Relaxed structures from a DFT study of Mn on Si's site in GeSi3 (P-4m2)

They can include metastable forms and reference structures, such as a clean host or a free molecule. Learned potentials proposed many of the starting structures, and made any amorphous part.

A periodic cell (Ge12MnSi35, charge +3), relaxed in r2SCAN:
48
Lattice="-3.8855 -7.7711 -5.4926 3.8855 -7.7711 5.4926 -7.7711 3.8855 5.4926" pbc="T T T"
Si -3.329 -5.831 -3.661
Si -5.638 -5.834 -2.726
Si -2.143 -7.834 -1.611
Si -2.131 -3.811 -1.572
Si -5.838 -7.785 -1.423
Si -5.826 -3.878 -1.409
Si -1.888 -11.724 -1.306
Ge -3.929 -7.8 0.011
Ge -7.771 -3.913 -0.023
Ge -3.928 -3.872 0.011
Ge -11.561 -3.817 0.122
Si -0.091 -2.018 1.335
Si -3.87 -9.73 1.425
Si -0.024 -9.647 1.363
Si -7.786 -5.853 1.394
Si -3.891 -5.836 1.396
Si -0.04 -5.826 1.4
Si -7.995 -1.94 1.362
Si -3.973 -1.928 1.393
Si -5.818 -9.714 2.747
Si -1.929 -9.702 2.747
Si -9.761 -5.979 2.677
Si -5.846 -5.828 2.729
Si -1.962 -5.826 2.741
Si -2.005 -1.967 2.74
Si -5.959 -1.948 2.744
Mn -9.13 -1.941 3.291
Si -5.824 -11.654 4.102
Si -5.814 -7.762 4.108
Si -1.918 -7.761 4.102
Si -5.828 -3.889 4.085
Si -1.934 -3.896 4.102
Si -5.835 -0.005 4.069
Si 1.999 -7.693 4.189
Ge -7.842 -3.804 5.346
Ge -7.847 -0.093 5.328
Ge -3.862 -7.742 5.475
Ge 0.013 -7.746 5.496
Ge -3.876 -3.878 5.477
Ge 0.014 -3.904 5.497
Ge -3.89 -0.016 5.469
Ge -7.663 -7.848 5.616
Si -3.835 -5.804 6.906
Si 0.126 -5.82 6.93
Si -3.876 -1.945 6.91
Si -1.868 -5.829 8.232
Si -5.815 -5.677 8.184
Si -5.826 -1.937 8.219

A periodic cell (Ge12MnSi35, charge +3, atomic moments summing to 2.6 μB), relaxed in r2SCAN:
48
Lattice="-3.8855 -7.7711 -5.4926 3.8855 -7.7711 5.4926 -7.7711 3.8855 5.4926" pbc="T T T"
Si -5.84 -5.829 -2.735
Mn -1.925 -5.797 -2.69
Si -1.942 -11.676 -1.378
Si -1.962 -7.851 -1.393
Si -5.841 -7.78 -1.397
Si -5.837 -3.884 -1.388
Si -1.957 -3.778 -1.359
Ge -3.913 -7.774 -0.009
Ge -7.783 -3.897 -0.01
Ge -3.909 -3.884 0.003
Si -0.02 -13.612 1.419
Si -3.889 -9.715 1.423
Si -0.012 -9.7 1.421
Si -7.768 -5.844 1.399
Si -3.887 -5.83 1.413
Si -0.004 -5.831 1.41
Si -0.003 -1.953 1.411
Si -7.734 -1.939 1.376
Si -3.88 -1.934 1.409
Si -5.835 -9.718 2.73
Si -1.948 -9.713 2.744
Si -9.705 -5.871 2.712
Si -5.832 -5.834 2.725
Si -1.941 -5.833 2.726
Si -5.82 -1.942 2.742
Si -1.935 -1.945 2.732
Si -5.83 -11.66 4.096
Si -5.829 -7.762 4.097
Si -1.934 -7.764 4.107
Si 1.944 -7.74 4.116
Si -5.824 -3.886 4.093
Si -1.939 -3.883 4.099
Si -5.827 -0.003 4.089
Ge -7.754 -7.767 5.491
Ge -3.888 -7.753 5.472
Ge 0.005 -7.758 5.484
Ge -7.767 -3.888 5.464
Ge -3.879 -3.889 5.466
Ge 0.001 -3.891 5.478
Ge -7.758 -0.008 5.468
Ge -3.89 -0.01 5.469
Ge -7.753 3.872 5.482
Si -3.884 -5.814 6.904
Si -0.008 -5.826 6.91
Si -3.89 -1.943 6.906
Si -5.826 -5.778 8.216
Si -1.945 -5.825 8.228
Si -5.827 -1.941 8.221

A periodic cell (Ge12MnSi35, charge +1, atomic moments summing to 2.5 μB), relaxed in r2SCAN:
48
Lattice="-3.8855 -7.7711 -5.4926 3.8855 -7.7711 5.4926 -7.7711 3.8855 5.4926" pbc="T T T"
Si -5.836 -5.827 -2.733
Mn -1.926 -5.82 -2.671
Si -1.943 -11.677 -1.391
Si -5.833 -7.773 -1.409
Si -1.954 -7.848 -1.397
Si -5.838 -3.874 -1.398
Si -1.964 -3.805 -1.387
Ge -3.885 -11.652 -0.003
Ge -3.905 -7.776 0.003
Ge -11.643 -3.896 -0.001
Ge -7.788 -3.899 -0.001
Ge -3.907 -3.883 0.012
Si 0.007 -13.59 1.419
Si -3.884 -9.724 1.408
Si -0.002 -9.712 1.41
Si -7.765 -5.841 1.388
Si -3.885 -5.833 1.401
Si -0.007 -5.832 1.398
Si -7.767 -1.939 1.399
Si -3.886 -1.931 1.407
Si -0.006 -1.942 1.399
Si -5.83 -9.714 2.744
Si -9.709 -5.862 2.712
Si -5.832 -5.826 2.739
Si -1.945 -5.827 2.743
Si -1.937 -1.944 2.747
Si -1.944 -9.707 2.75
Si -5.827 -1.947 2.766
Si -5.83 -11.657 4.081
Si -5.824 -7.769 4.077
Si -1.943 -7.769 4.089
Si 1.935 -7.744 4.113
Si -5.821 -3.895 4.09
Si -1.936 -3.887 4.08
Si -5.825 0.005 4.087
Ge -3.895 -7.752 5.489
Ge -0.01 -7.769 5.499
Ge -7.754 -7.747 5.486
Ge -7.77 -3.888 5.479
Ge -3.874 -3.883 5.483
Ge -7.769 -0.005 5.476
Ge -3.884 -0.011 5.484
Si -3.878 -5.817 6.887
Si -0.002 -5.822 6.887
Si -3.882 -1.948 6.888
Si -5.821 -5.789 8.219
Si -1.94 -5.831 8.237
Si -5.827 -1.943 8.219

A periodic cell (Ge12MnSi35, charge -1), relaxed in r2SCAN:
48
Lattice="-3.8855 -7.7711 -5.4926 3.8855 -7.7711 5.4926 -7.7711 3.8855 5.4926" pbc="T T T"
Si -1.953 -9.697 -2.76
Si -5.828 -5.826 -2.761
Mn -1.963 -5.817 -2.733
Si -1.958 -7.702 -1.468
Si -1.957 -3.944 -1.46
Si -1.948 -11.653 -1.414
Si -5.833 -7.762 -1.415
Si -5.846 -3.888 -1.406
Ge -0.009 -11.666 0.004
Ge -3.881 -7.772 -0.013
Ge -0.033 -7.774 -0.024
Ge -7.788 -3.866 0.007
Ge -3.885 -3.883 -0.013
Ge -0.029 -3.881 -0.027
Si -3.897 -9.714 1.398
Si -0.007 -9.716 1.387
Si -7.786 -5.825 1.383
Si -3.902 -5.825 1.389
Si -0.013 -5.827 1.382
Si -3.904 -1.946 1.401
Si -0.006 -1.942 1.387
Si 0.071 -13.602 1.463
Si -7.878 -1.939 1.464
Si -5.84 -9.716 2.746
Si -1.947 -9.716 2.742
Si 1.934 -9.727 2.734
Si -5.843 -5.824 2.736
Si -1.953 -5.826 2.734
Si 1.925 -5.829 2.733
Si -5.86 -1.941 2.731
Si -1.947 -1.936 2.738
Si -5.844 -11.661 4.087
Si -5.844 -7.765 4.081
Si -1.957 -7.769 4.079
Si 1.935 -7.775 4.085
Si -5.845 -3.881 4.078
Si -1.951 -3.884 4.076
Si -5.845 -0.003 4.076
Ge -3.901 -7.785 5.495
Ge -0.011 -7.777 5.489
Ge 3.873 -7.764 5.499
Ge -3.899 -3.887 5.483
Ge -0.007 -3.884 5.486
Ge -3.897 0.002 5.477
Si -3.898 -5.833 6.879
Si -0.009 -5.831 6.885
Si -3.896 -1.942 6.883
Si -1.954 -5.829 8.232

A periodic cell (Ge12MnSi35, charge -1, atomic moments summing to 2.3 μB), relaxed in r2SCAN:
48
Lattice="-3.8855 -7.7711 -5.4926 3.8855 -7.7711 5.4926 -7.7711 3.8855 5.4926" pbc="T T T"
Si -5.931 -5.824 -2.737
Si -1.925 -7.717 -1.49
Si -1.943 -3.932 -1.475
Si -1.946 -11.651 -1.406
Si -5.828 -7.768 -1.408
Si -5.846 -3.878 -1.402
Ge -0.016 -15.52 0.02
Ge -0.015 -11.674 0.018
Ge -3.891 -11.648 0.003
Ge -7.757 -7.773 0.013
Ge -3.856 -7.762 -0.027
Ge -7.76 -3.851 0.043
Ge -3.867 -3.894 -0.023
Si -3.894 -9.702 1.399
Si -0.018 -9.712 1.384
Si -7.747 -5.828 1.406
Si -3.885 -5.829 1.397
Si -0.002 -5.83 1.383
Si -3.835 -1.948 1.391
Si 0.02 -1.944 1.381
Si -0.099 -13.599 1.501
Si -7.713 -1.945 1.538
Mn -9.739 -1.935 2.644
Si -1.949 -9.712 2.74
Si 1.919 -9.722 2.727
Si -9.699 -5.818 2.721
Si -1.936 -5.826 2.737
Si 1.934 -5.829 2.735
Si -1.906 -1.936 2.736
Si -5.823 -9.712 2.761
Si -5.812 -5.837 2.766
Si -5.733 -1.945 2.757
Si -5.828 -11.642 4.122
Si -5.824 -7.78 4.12
Si -1.952 -7.77 4.077
Si 1.93 -7.773 4.093
Si -5.806 -3.887 4.096
Si -1.935 -3.882 4.074
Si -5.812 -0.003 4.094
Ge -3.869 -7.804 5.532
Ge -0.015 -7.77 5.496
Ge -7.788 -3.886 5.458
Ge -3.87 -3.893 5.503
Ge -7.788 -0.004 5.456
Si -3.901 -5.835 6.903
Si -0.068 -5.824 6.898
Si -3.88 -1.948 6.903
Si -1.979 -5.818 8.268

A periodic cell (Ge12MnSi35, charge -1, atomic moments summing to 3.5 μB), relaxed in r2SCAN:
48
Lattice="-3.8855 -7.7711 -5.4926 3.8855 -7.7711 5.4926 -7.7711 3.8855 5.4926" pbc="T T T"
Si -5.852 -5.838 -2.786
Si -1.955 -11.633 -1.428
Si -5.825 -7.758 -1.406
Si -5.817 -3.905 -1.428
Si -1.936 -7.741 -1.34
Si -1.944 -3.912 -1.337
Ge -0.034 -11.665 -0.021
Ge -7.772 -7.759 0.001
Ge -3.891 -7.781 0.024
Ge 0.009 -7.786 0.026
Ge -7.74 -3.874 -0.019
Ge -3.895 -3.872 0.024
Ge 0.011 -3.861 0.022
Si -0.044 -13.598 1.384
Si -3.901 -9.727 1.415
Si -0.002 -9.742 1.395
Si -7.764 -5.809 1.398
Si -3.892 -5.827 1.415
Si 0.014 -5.823 1.401
Si -7.725 -1.939 1.394
Si -3.864 -1.927 1.422
Si 0.016 -1.91 1.408
Si 1.928 -9.772 2.744
Si -1.942 -9.72 2.74
Si -9.705 -5.774 2.747
Si -1.931 -5.817 2.738
Mn -9.716 -1.942 2.71
Si -5.801 -1.933 2.733
Si -5.833 -9.722 2.764
Si -5.831 -5.827 2.76
Si -1.921 -1.934 2.754
Si -5.833 -11.666 4.102
Si -5.833 -7.774 4.1
Si -1.934 -7.764 4.063
Si 1.933 -7.796 4.068
Si -5.833 -3.875 4.087
Si -1.947 -3.883 4.09
Si -5.832 0.003 4.087
Ge -3.859 -7.78 5.474
Ge -0.001 -7.775 5.487
Ge 3.858 -7.767 5.473
Ge -3.896 -3.89 5.5
Ge -0.003 -3.884 5.491
Si -3.902 -5.847 6.889
Si -0.03 -5.832 6.892
Si -3.881 -1.94 6.893
Si -1.965 -5.828 8.237
Si -5.827 -1.94 8.234

A periodic cell (Ge12MnSi35, charge -3), relaxed in r2SCAN:
48
Lattice="-3.8855 -7.7711 -5.4926 3.8855 -7.7711 5.4926 -7.7711 3.8855 5.4926" pbc="T T T"
Si -5.96 -5.813 -2.743
Si -1.914 -7.473 -1.616
Si -1.944 -4.165 -1.613
Si -1.931 -11.614 -1.424
Si -5.823 -7.758 -1.41
Si -5.845 -3.871 -1.401
Ge -3.808 -7.743 -0.07
Ge -0.061 -7.748 -0.065
Ge -3.816 -3.896 -0.072
Ge -0.067 -3.883 -0.07
Ge -0.036 -15.511 0.032
Ge -0.024 -11.679 0.043
Ge -3.885 -11.636 -0.004
Ge -7.756 -7.753 0.022
Ge -7.748 -3.82 0.071
Si -3.9 -9.677 1.384
Si -0.014 -9.692 1.372
Si -7.753 -5.812 1.424
Si -3.895 -5.817 1.379
Si 0.014 -5.814 1.365
Si -3.815 -1.952 1.365
Si 0.049 -1.947 1.368
Si -0.113 -13.604 1.545
Si -7.712 -1.92 1.597
Mn -9.745 -1.928 2.433
Si -1.951 -9.708 2.728
Si -1.931 -5.815 2.718
Si -5.699 -1.927 2.745
Si -1.895 -1.922 2.717
Si 1.899 -9.785 2.763
Si -5.819 -9.702 2.775
Si -5.804 -5.824 2.777
Si 1.928 -5.816 2.751
Si -9.696 -5.739 2.762
Si -5.83 -11.631 4.146
Si -5.824 -7.767 4.14
Si -1.953 -7.755 4.063
Si 1.939 -7.793 4.062
Si -5.812 -3.864 4.101
Si -1.938 -3.869 4.066
Si -5.819 0.004 4.103
Ge -3.852 -7.801 5.549
Ge -0.005 -7.759 5.482
Ge -3.874 -3.886 5.515
Si -3.929 -5.827 6.919
Si -0.092 -5.815 6.89
Si -3.882 -1.931 6.914
Si -1.993 -5.804 8.273

A periodic cell (Ge12MnSi35, charge -3, atomic moments summing to 2.7 μB), relaxed in r2SCAN:
48
Lattice="-3.8855 -7.7711 -5.4926 3.8855 -7.7711 5.4926 -7.7711 3.8855 5.4926" pbc="T T T"
Si -5.853 -5.848 -2.796
Si -1.953 -11.603 -1.455
Si -5.813 -7.759 -1.403
Si -1.913 -7.604 -1.386
Si -1.937 -4.036 -1.353
Si -5.802 -3.918 -1.447
Ge -3.876 -11.651 0.004
Ge -0.042 -11.669 -0.017
Ge -7.771 -7.752 0.004
Ge -3.852 -7.77 0.022
Ge -0.005 -7.786 0.041
Ge -7.719 -3.865 -0.023
Ge -3.874 -3.865 0.028
Ge -0.007 -3.842 0.038
Si -0.065 -13.622 1.359
Si 0.008 -9.753 1.408
Si -3.902 -9.72 1.421
Si -7.763 -5.801 1.404
Si -3.9 -5.817 1.418
Si 0.02 -5.812 1.395
Si -7.76 -1.959 1.421
Si -3.87 -1.923 1.435
Si 0.038 -1.898 1.422
Si -1.935 -9.72 2.745
Si -1.925 -5.811 2.73
Mn -9.752 -1.925 2.654
Si -5.815 -1.932 2.737
Si 1.927 -9.828 2.785
Si -5.839 -9.723 2.761
Si -5.825 -5.826 2.773
Si 1.936 -5.822 2.757
Si -9.689 -5.716 2.777
Si -1.909 -1.931 2.754
Si 1.934 -7.821 4.034
Si -5.824 -11.667 4.093
Si -5.837 -7.777 4.1
Si -1.937 -7.752 4.05
Si -5.84 -3.872 4.096
Si -1.943 -3.883 4.087
Si -5.848 0.001 4.092
Ge -3.854 -7.802 5.486
Ge 0.007 -7.778 5.481
Ge 3.854 -7.783 5.457
Ge -3.893 -3.909 5.514
Si -3.922 -5.867 6.905
Si -0.041 -5.838 6.892
Si -3.897 -1.94 6.892
Si -1.974 -5.831 8.24

A periodic cell (Ge12MnSi35, charge -3, atomic moments summing to 3.7 μB), relaxed in r2SCAN:
48
Lattice="-3.8855 -7.7711 -5.4926 3.8855 -7.7711 5.4926 -7.7711 3.8855 5.4926" pbc="T T T"
Si -5.838 -5.833 -2.789
Si -1.935 -9.709 -2.712
Mn -1.971 -5.812 -2.734
Si -1.952 -11.659 -1.434
Si -5.809 -7.757 -1.414
Si -1.92 -7.775 -1.427
Si -5.814 -3.904 -1.428
Si -1.918 -3.859 -1.413
Ge -0.03 -11.674 -0.002
Ge -7.758 -7.761 -0.001
Ge -3.85 -7.796 0.005
Ge -0.013 -7.8 0.012
Ge -7.736 -3.868 0.007
Ge -3.857 -3.86 0.001
Ge -0.009 -3.842 0.02
Si -0.021 -13.612 1.397
Si -3.906 -9.725 1.422
Si 0.005 -9.734 1.413
Si -7.775 -5.823 1.412
Si -3.886 -5.825 1.388
Si 0.007 -5.821 1.373
Si -7.786 -1.943 1.44
Si -3.882 -1.936 1.429
Si 0.027 -1.917 1.425
Si -1.939 -9.724 2.74
Si -5.817 -5.83 2.749
Si -1.926 -5.822 2.724
Si -5.824 -1.929 2.733
Si -1.92 -1.928 2.747
Si -5.833 -9.724 2.765
Si 1.924 -9.709 2.775
Si -5.835 -11.666 4.104
Si -5.833 -7.77 4.097
Si -1.94 -7.763 4.056
Si 1.928 -7.765 4.057
Si -5.837 -3.876 4.082
Si -1.939 -3.884 4.073
Si -5.84 0 4.092
Ge -3.858 -7.792 5.5
Ge -0.004 -7.773 5.494
Ge 3.853 -7.764 5.486
Ge -3.887 -3.894 5.496
Ge 0.001 -3.893 5.5
Si -3.917 -5.837 6.905
Si -0.04 -5.838 6.907
Si -3.882 -1.943 6.892
Si -1.97 -5.827 8.249
Si -5.834 -1.939 8.221

A periodic cell (Ge12MnSi35, charge -2, atomic moments summing to 1.2 μB), relaxed in r2SCAN:
48
Lattice="-3.8855 -7.7711 -5.4926 3.8855 -7.7711 5.4926 -7.7711 3.8855 5.4926" pbc="T T T"
Si -5.909 -5.814 -2.759
Si -1.926 -7.6 -1.531
Si -1.938 -4.031 -1.522
Si -1.943 -11.628 -1.426
Si -5.821 -7.752 -1.416
Si -5.838 -3.875 -1.411
Ge -0.025 -15.513 0.017
Ge -0.025 -11.67 0.017
Ge -3.887 -11.64 -0.006
Ge -7.759 -7.755 0.004
Ge -0.033 -7.76 -0.045
Ge -3.839 -7.746 -0.04
Ge -3.847 -3.884 -0.043
Ge -7.753 -3.838 0.04
Si -3.895 -9.688 1.386
Si -0.011 -9.702 1.374
Si -7.759 -5.813 1.404
Si -3.892 -5.812 1.387
Si 0.003 -5.819 1.372
Si -3.837 -1.941 1.378
Si 0.027 -1.939 1.368
Si -0.057 -13.595 1.495
Si -7.744 -1.931 1.533
Mn -9.733 -1.925 2.603
Si -1.947 -9.705 2.732
Si 1.915 -9.745 2.744
Si -9.706 -5.776 2.738
Si -1.936 -5.815 2.727
Si 1.93 -5.817 2.737
Si -5.744 -1.931 2.736
Si -1.906 -1.922 2.726
Si -5.822 -9.703 2.76
Si -5.816 -5.824 2.761
Si -5.83 -11.635 4.123
Si -5.83 -7.766 4.118
Si -1.952 -7.757 4.069
Si 1.938 -7.777 4.069
Si -5.815 -3.869 4.088
Si -1.94 -3.869 4.069
Si -5.818 0.006 4.085
Ge -7.802 0.006 5.444
Ge -3.868 -7.793 5.528
Ge -0.004 -7.757 5.482
Ge -3.878 -3.882 5.502
Si -3.913 -5.826 6.9
Si -0.061 -5.816 6.891
Si -3.883 -1.931 6.898
Si -1.979 -5.806 8.257

A periodic cell (Ge12MnSi35, charge -2, atomic moments summing to 3.1 μB), relaxed in r2SCAN:
48
Lattice="-3.8855 -7.7711 -5.4926 3.8855 -7.7711 5.4926 -7.7711 3.8855 5.4926" pbc="T T T"
Si -5.862 -5.845 -2.805
Mn -1.986 -5.811 -2.785
Si -5.824 -3.912 -1.455
Si -1.971 -11.621 -1.446
Si -5.825 -7.76 -1.42
Si -1.922 -7.722 -1.378
Si -1.953 -3.917 -1.346
Ge -0.048 -11.673 -0.032
Ge -3.877 -7.774 0.01
Ge -0.003 -7.791 0.029
Ge -7.739 -3.858 -0.033
Ge -3.904 -3.862 0.019
Ge -0.007 -3.844 0.024
Si -0.068 -13.61 1.37
Si -0.02 -9.754 1.395
Si -3.918 -9.718 1.414
Si -7.776 -5.802 1.383
Si -3.904 -5.819 1.408
Si 0.01 -5.815 1.388
Si -7.769 -1.96 1.426
Si -3.888 -1.926 1.428
Si 0.012 -1.896 1.409
Si 1.907 -9.785 2.745
Si -1.955 -9.717 2.733
Si -9.707 -5.758 2.74
Si -5.839 -5.83 2.747
Si -1.932 -5.813 2.721
Si -5.825 -1.934 2.733
Si -1.927 -1.934 2.74
Si -5.846 -9.719 2.755
Si -1.947 -7.756 4.048
Si 1.923 -7.804 4.045
Si -5.839 -11.669 4.082
Si -5.842 -7.771 4.09
Si -5.848 -3.88 4.079
Si -1.954 -3.883 4.077
Si -5.852 0.003 4.08
Ge -3.866 -7.807 5.479
Ge -0.008 -7.776 5.48
Ge 3.851 -7.765 5.455
Ge -3.904 -3.904 5.495
Ge -0.011 -3.884 5.493
Ge -3.891 0.011 5.484
Si -3.933 -5.861 6.887
Si -0.056 -5.837 6.894
Si -3.893 -1.946 6.88
Si -1.992 -5.831 8.227
Si -5.833 -1.939 8.227

A periodic cell (Ge12MnSi35, charge -2, atomic moments summing to 4 μB), relaxed in r2SCAN:
48
Lattice="-3.8855 -7.7711 -5.4926 3.8855 -7.7711 5.4926 -7.7711 3.8855 5.4926" pbc="T T T"
Si -5.846 -5.837 -2.798
Si -1.943 -9.713 -2.723
Mn -1.947 -5.822 -2.744
Si -1.963 -11.661 -1.436
Si -5.828 -7.758 -1.413
Si -1.952 -7.797 -1.403
Si -5.824 -3.908 -1.434
Si -1.947 -3.853 -1.399
Ge -0.045 -11.678 -0.011
Ge -3.881 -7.799 0.006
Ge -0.031 -7.801 0.005
Ge -7.749 -3.87 -0.016
Ge -3.881 -3.859 -0.002
Ge -0.028 -3.841 0.01
Si -0.023 -13.613 1.382
Si -3.919 -9.728 1.413
Si -0.003 -9.737 1.397
Si -7.782 -5.816 1.393
Si -3.894 -5.826 1.378
Si -0.002 -5.82 1.362
Si -7.755 -1.938 1.387
Si -3.884 -1.934 1.417
Si 0.021 -1.918 1.411
Si -1.953 -9.721 2.735
Si -5.833 -5.827 2.742
Si -1.938 -5.818 2.717
Si 1.921 -5.825 2.727
Si -5.827 -1.926 2.724
Si -1.929 -1.928 2.742
Si -5.852 -9.726 2.763
Si 1.913 -9.712 2.766
Si -5.85 -11.669 4.104
Si -5.846 -7.768 4.094
Si -1.947 -7.757 4.055
Si 1.919 -7.767 4.053
Si -5.855 -3.873 4.077
Si -1.956 -3.881 4.073
Si -5.86 0.003 4.087
Ge -3.871 -7.78 5.477
Ge -0.013 -7.772 5.485
Ge 3.837 -7.765 5.478
Ge -3.907 -3.891 5.485
Ge -0.016 -3.893 5.488
Ge -3.898 0.013 5.481
Si -3.924 -5.837 6.888
Si -0.043 -5.835 6.893
Si -3.897 -1.94 6.881
Si -1.982 -5.827 8.236

A periodic cell (Ge12MnSi35, atomic moments summing to 3 μB), relaxed in r2SCAN:
48
Lattice="-3.8855 -7.7711 -5.4926 3.8855 -7.7711 5.4926 -7.7711 3.8855 5.4926" pbc="T T T"
Si -5.929 -5.825 -2.742
Si -1.953 -11.666 -1.402
Si -5.836 -7.771 -1.415
Si -1.94 -7.789 -1.436
Si -5.848 -3.877 -1.404
Si -1.954 -3.873 -1.428
Ge -0.017 -15.528 0.015
Ge -0.017 -11.662 0.01
Ge -7.759 -7.779 0.01
Ge -3.884 -7.764 -0.021
Ge -7.765 -3.87 0.032
Ge -3.887 -3.89 -0.016
Si -3.896 -9.71 1.395
Si -0.021 -9.713 1.388
Si -7.742 -5.835 1.403
Si -3.883 -5.832 1.396
Si -0.006 -5.832 1.387
Si -3.827 -1.942 1.39
Si 0.02 -1.943 1.382
Si -0.108 -13.593 1.471
Si -7.659 -1.94 1.475
Si -1.955 -9.707 2.74
Si 1.92 -9.7 2.724
Si -9.696 -5.842 2.712
Si -1.941 -5.828 2.739
Mn -9.709 -1.938 2.667
Si -1.904 -1.942 2.735
Si -5.826 -9.711 2.761
Si -5.812 -5.837 2.764
Si -5.722 -1.947 2.756
Si -5.832 -11.64 4.122
Si -5.825 -7.782 4.119
Si -1.949 -7.77 4.085
Si 1.924 -7.76 4.099
Si -5.802 -3.889 4.093
Si -1.941 -3.885 4.074
Si -5.81 -0.002 4.094
Ge -3.874 -7.778 5.524
Ge -0.015 -7.764 5.5
Ge -7.774 -3.884 5.462
Ge -3.87 -3.888 5.502
Ge -0.013 -3.88 5.491
Ge -7.775 -0.007 5.461
Si -3.895 -5.825 6.906
Si -0.066 -5.819 6.897
Si -3.881 -1.948 6.904
Si -5.836 -1.944 8.223
Si -1.975 -5.819 8.269

A periodic cell (Ge12MnSi35, charge +2, atomic moments summing to 2 μB), relaxed in r2SCAN:
48
Lattice="-3.8855 -7.7711 -5.4926 3.8855 -7.7711 5.4926 -7.7711 3.8855 5.4926" pbc="T T T"
Si -5.842 -5.833 -2.743
Mn -1.921 -5.805 -2.713
Si -1.944 -11.667 -1.396
Si -5.83 -7.774 -1.405
Si -1.961 -7.829 -1.376
Si -5.829 -3.887 -1.407
Si -1.954 -3.807 -1.351
Ge -3.911 -7.773 0.012
Ge -7.779 -3.89 -0.018
Ge -3.91 -3.879 0.013
Si -0.029 -13.611 1.398
Si -3.9 -9.716 1.419
Si -0.005 -9.715 1.413
Si -7.761 -5.828 1.39
Si -3.887 -5.824 1.406
Si 0.004 -5.825 1.402
Si -7.722 -1.936 1.36
Si -3.882 -1.941 1.419
Si 0.005 -1.941 1.416
Si -5.843 -9.721 2.745
Si -1.948 -9.712 2.743
Si -9.696 -5.842 2.722
Si -5.831 -5.835 2.735
Si -1.936 -5.823 2.724
Si -1.932 -1.946 2.745
Si -5.826 -1.938 2.758
Si -5.839 -11.661 4.094
Si -5.829 -7.766 4.095
Si -1.926 -7.76 4.087
Si 1.939 -7.757 4.1
Si -5.836 -3.89 4.09
Si -1.941 -3.887 4.098
Si -5.83 0.005 4.089
Ge -7.764 -7.768 5.489
Ge -3.877 -7.756 5.468
Ge 0.005 -7.774 5.494
Ge -7.771 -3.889 5.488
Ge -3.887 -3.89 5.476
Ge 0.003 -3.889 5.488
Ge -7.758 0.006 5.487
Ge -3.885 -0.001 5.477
Ge -7.767 3.867 5.487
Si -3.884 -5.826 6.894
Si -0.013 -5.832 6.895
Si -3.892 -1.94 6.896
Si -5.825 -5.81 8.222
Si -1.948 -5.824 8.232
Si -5.827 -1.943 8.231

A periodic cell (Ge12MnSi35, charge +2, atomic moments summing to 3.1 μB), relaxed in r2SCAN:
48
Lattice="-3.8855 -7.7711 -5.4926 3.8855 -7.7711 5.4926 -7.7711 3.8855 5.4926" pbc="T T T"
Si -5.822 -5.825 -2.724
Mn -1.915 -5.82 -2.64
Si -1.926 -11.685 -1.373
Si -1.936 -7.888 -1.388
Si -5.816 -7.777 -1.393
Si -5.825 -3.877 -1.375
Si -1.947 -3.77 -1.377
Ge -3.872 -11.658 -0.004
Ge -3.882 -7.781 -0.002
Ge -11.626 -3.893 0.004
Ge -7.776 -3.898 0.008
Ge -3.885 -3.886 0.011
Si 0.011 -13.592 1.434
Si -3.874 -9.729 1.425
Si 0.005 -9.709 1.433
Si -7.749 -5.849 1.404
Si -3.869 -5.837 1.415
Si 0.006 -5.834 1.411
Si -7.745 -1.943 1.41
Si -3.871 -1.931 1.419
Si 0.005 -1.947 1.413
Si -5.818 -9.713 2.747
Si -9.695 -5.886 2.71
Si -5.814 -5.832 2.741
Si -1.929 -5.831 2.746
Si -1.925 -1.946 2.748
Si -1.938 -9.709 2.758
Si -5.81 -1.949 2.766
Si -5.816 -11.657 4.097
Si -5.81 -7.769 4.097
Si -1.928 -7.767 4.109
Si 1.956 -7.736 4.126
Si -5.81 -3.897 4.101
Si -1.925 -3.888 4.096
Si -5.812 0.004 4.098
Ge -7.739 -7.75 5.495
Ge -3.879 -7.758 5.497
Ge 0.012 -7.767 5.496
Ge -7.756 -3.893 5.479
Ge -3.863 -3.885 5.481
Ge -7.755 -0.009 5.474
Ge -3.87 -0.012 5.482
Si -3.862 -5.814 6.903
Si 0.011 -5.825 6.907
Si -3.866 -1.949 6.901
Si -5.807 -5.77 8.219
Si -1.925 -5.829 8.241
Si -5.81 -1.941 8.219

A periodic cell (Ge12MnSi35, charge +3), relaxed in r2SCAN:
48
Lattice="-3.8855 -7.7711 -5.4926 3.8855 -7.7711 5.4926 -7.7711 3.8855 5.4926" pbc="T T T"
Si -5.815 -5.971 -2.824
Si -1.993 -11.65 -1.453
Si -5.766 -3.938 -1.454
Si -1.993 -3.912 -1.472
Si -5.846 -7.828 -1.362
Si -1.956 -7.82 -1.38
Ge -7.752 -3.936 -0.063
Ge -3.896 -7.79 -0.004
Ge -3.873 -3.897 -0.016
Ge -0.019 -3.879 -0.024
Ge 0.002 -15.037 0.334
Si -3.866 -9.742 1.412
Si -7.77 -5.838 1.403
Si -3.875 -5.835 1.407
Si -0.012 -5.841 1.412
Si -7.727 -1.968 1.358
Si -3.894 -1.945 1.415
Si -0.039 -1.818 1.383
Si 0.045 -9.794 1.488
Mn -0.003 -12.908 1.795
Si -9.727 -2.078 2.626
Si -5.818 -9.724 2.727
Si -1.937 -9.739 2.748
Si -9.739 -5.823 2.684
Si -5.822 -5.802 2.713
Si -1.945 -5.85 2.741
Si -1.956 -1.961 2.734
Si -5.829 -1.95 2.752
Si -5.748 -7.762 4.015
Si -1.936 -7.788 4.102
Si -5.823 -3.892 4.096
Si -1.944 -3.906 4.094
Si -5.847 0.005 4.089
Si -5.896 -11.576 4.203
Si 2.007 -7.675 4.232
Ge -7.734 -7.831 5.311
Ge -3.881 -7.761 5.491
Ge -0.009 -7.761 5.505
Ge -7.767 -3.953 5.482
Ge -3.885 -3.892 5.475
Ge -0.001 -3.897 5.477
Ge -3.917 -0.013 5.487
Si -3.881 -5.819 6.917
Si -0.049 -5.813 6.937
Si -3.881 -1.957 6.901
Si -5.82 -1.957 8.218
Si -5.773 -5.771 8.315
Si -1.991 -5.767 8.316
